Relaxed surfaces of Fe2CoGeTe2 (R3m)

Miller indices refer to the conventional cell with roughly a = 4.0 Å, c = 24.9 Å. A slab's termination, or an adsorbate's site, needn't be the most stable one. Unless it was free, the lattice is the bulk crystal's, which may come from another functional.

A (0001) slab (2 Co, 4 Fe, 2 Ge and 4 Te atoms), relaxed in r2SCAN with the first 4 atoms held:
12
Lattice="4.0694 0 0 -2.0347 3.5242 0 0 0 28.0182" pbc="T T F"
Fe 2.035 1.175 10.951
Te 0 0 12.318
Te 0 2.349 15.7
Fe 0 0 17.069
Te 0 0 7.132
Fe 2.035 1.175 8.497
Co 0 0 9.719
Ge 0 2.349 9.729
Ge 2.035 1.175 18.29
Co 0 2.349 18.301
Fe 0 0 19.522
Te 0 2.349 20.887
